Relaxed structures from a DFT study of Hg on Zn's site at the intrinsic stacking fault on (111) in ZnSe (F-43m)

They can include metastable forms and reference structures, such as a clean host or a free molecule. Learned potentials proposed many of the starting structures, and made any amorphous part.

A guest at one site (HgSe96Zn95), relaxed in r2SCAN:
192
Lattice="12.0207 -6.9402 0 0 13.8803 0 0 0 26.1967" pbc="T T T"
Se 6.011 -3.47 2.442
Se 10.018 -3.467 2.443
Se 4.008 -0.001 2.443
Se 8.014 0.001 2.446
Se 2.003 3.473 2.443
Se 6.01 3.471 2.443
Se 10.015 3.47 2.443
Se 0 6.941 2.443
Se 4.007 6.941 2.446
Se 8.012 6.939 2.443
Se 2.005 10.411 2.443
Se 0 0.001 2.623
Zn 8.014 -4.626 3.26
Zn 2.03 -1.171 3.301
Zn 6.011 -1.157 3.263
Zn 10.017 -1.155 3.263
Zn 0 2.345 3.301
Zn 4.007 2.314 3.26
Zn 8.013 2.314 3.263
Zn 2.003 5.785 3.263
Zn 6.009 5.783 3.263
Zn 9.99 5.768 3.301
Zn 0 9.255 3.26
Zn 4.008 9.254 3.263
Se 8.015 -4.627 5.714
Se 2.017 -1.164 5.749
Se 6.013 -1.159 5.717
Se 10.018 -1.153 5.717
Se 0 2.33 5.749
Se 4.005 2.313 5.714
Se 8.01 2.313 5.717
Se 2.003 5.787 5.717
Se 6.008 5.782 5.717
Se 10.003 5.776 5.749
Se 0 9.256 5.714
Se 4.01 9.253 5.717
Zn 10.015 -5.782 6.541
Zn 8.017 -2.313 6.533
Zn 2.005 1.158 6.541
Zn 6.008 1.155 6.533
Zn 10.016 1.16 6.533
Zn 4.004 4.627 6.533
Zn 2.004 8.101 6.533
Zn 6.012 8.095 6.533
Zn 0 11.565 6.541
Zn 4.02 -2.32 6.551
Zn 0 4.643 6.551
Zn 8 4.62 6.551
Se 10.016 -5.782 8.993
Se 4.012 -2.316 8.999
Se 8.015 -2.313 8.986
Se 2.005 1.158 8.993
Se 6.009 1.156 8.986
Se 10.017 1.159 8.986
Se 0 4.634 8.999
Se 4.006 4.627 8.986
Se 8.008 4.624 8.999
Se 2.004 8.099 8.986
Se 6.011 8.097 8.986
Se 0 11.566 8.993
Zn 6.016 -3.473 9.814
Zn 10.017 -3.468 9.811
Zn 0 0.001 9.811
Zn 4.008 0 9.811
Zn 8.014 0.001 9.807
Zn 2.004 3.472 9.811
Zn 6.005 3.467 9.814
Zn 10.016 3.47 9.811
Zn 0 6.948 9.814
Zn 4.007 6.941 9.807
Zn 8.012 6.941 9.811
Zn 2.004 10.41 9.811
Se 6.012 -3.471 12.27
Se 10.016 -3.469 12.269
Se 0 0.001 12.268
Se 4.007 0.001 12.269
Se 8.014 0.001 12.266
Se 2.004 3.471 12.269
Se 6.008 3.47 12.27
Se 10.017 3.47 12.269
Se 0 6.943 12.27
Se 4.007 6.941 12.266
Se 8.013 6.941 12.269
Se 2.003 10.41 12.269
Zn 10.017 -5.783 13.091
Zn 4.007 -2.313 13.088
Zn 8.014 -2.311 13.092
Zn 2.003 1.157 13.091
Zn 6.011 1.156 13.092
Zn 10.016 1.157 13.092
Zn 0 4.628 13.088
Zn 4.006 4.629 13.092
Zn 8.013 4.627 13.088
Zn 2.005 8.097 13.092
Zn 6.009 8.096 13.092
Zn 0 11.568 13.091
Se 10.017 -5.783 15.548
Se 4.005 -2.312 15.544
Se 8.013 -2.312 15.549
Se 2.003 1.157 15.548
Se 6.011 1.157 15.549
Se 10.017 1.157 15.549
Se 0 4.625 15.544
Se 4.007 4.628 15.549
Se 8.016 4.629 15.544
Se 2.004 8.097 15.549
Se 6.009 8.097 15.549
Se 0 11.568 15.548
Zn 6.007 -3.467 16.361
Zn 10.018 -3.469 16.364
Zn 0 0.001 16.366
Zn 4.007 0 16.364
Zn 8.014 0.001 16.37
Zn 2.003 3.471 16.364
Zn 6.014 3.473 16.361
Zn 10.017 3.471 16.364
Zn 0 6.937 16.361
Zn 4.007 6.941 16.37
Zn 8.014 6.941 16.364
Zn 2.004 10.411 16.364
Se 6.001 -3.464 18.811
Se 10.016 -3.471 18.815
Se 0 0.001 18.818
Se 4.006 0.002 18.815
Se 8.014 0.001 18.822
Se 2.004 3.469 18.815
Se 6.02 3.476 18.811
Se 10.019 3.471 18.815
Se 0 6.93 18.811
Se 4.007 6.941 18.822
Se 8.015 6.942 18.815
Se 2.002 10.411 18.815
Zn 8.003 -4.62 19.616
Zn 2.004 -1.156 19.634
Zn 6.008 -1.153 19.636
Zn 10.016 -1.16 19.636
Zn 0 2.315 19.634
Zn 4.017 2.32 19.616
Zn 8.018 2.315 19.636
Zn 2.004 5.78 19.636
Zn 6.013 5.787 19.636
Zn 10.017 5.784 19.634
Zn 0 9.242 19.616
Zn 4.003 9.255 19.636
Se 7.991 -4.613 22.064
Se 2.002 -1.155 22.087
Se 6.004 -1.151 22.089
Se 10.016 -1.164 22.089
Se 0 2.312 22.087
Se 4.029 2.327 22.064
Se 8.021 2.317 22.089
Se 2.005 5.777 22.089
Se 6.016 5.789 22.089
Se 10.019 5.785 22.087
Se 0 9.228 22.064
Se 4 9.257 22.089
Zn 9.994 -5.77 22.866
Zn 4.004 -2.311 22.91
Zn 8.007 -2.309 22.905
Zn 10.018 1.15 22.905
Zn 2.026 1.17 22.867
Zn 6.017 1.162 22.905
Zn 0 4.624 22.91
Zn 4.014 4.631 22.905
Zn 8.017 4.629 22.91
Zn 2.003 8.09 22.905
Zn 6.004 8.102 22.905
Zn 0 11.542 22.867
Se 9.874 -5.7 25.303
Se 2.146 1.24 25.304
Se 0 11.403 25.304
Se 4.002 -2.31 25.365
Se 7.991 -2.296 25.36
Se 10.014 1.129 25.36
Se 6.036 1.169 25.36
Se 0 4.621 25.365
Se 4.03 4.644 25.36
Se 8.019 4.631 25.365
Se 2.007 8.07 25.36
Se 5.984 8.109 25.36
Zn 6.003 -3.465 26.185
Zn 9.996 -3.431 26.186
Hg 0 0.001 26.187
Zn 4.051 0 26.186
Zn 8.014 0.001 26.189
Zn 9.994 3.433 26.186
Zn 2.025 3.51 26.186
Zn 6.018 3.475 26.185
Zn 0 6.932 26.185
Zn 4.007 6.941 26.189
Zn 7.969 6.94 26.186
Zn 2.026 10.373 26.186
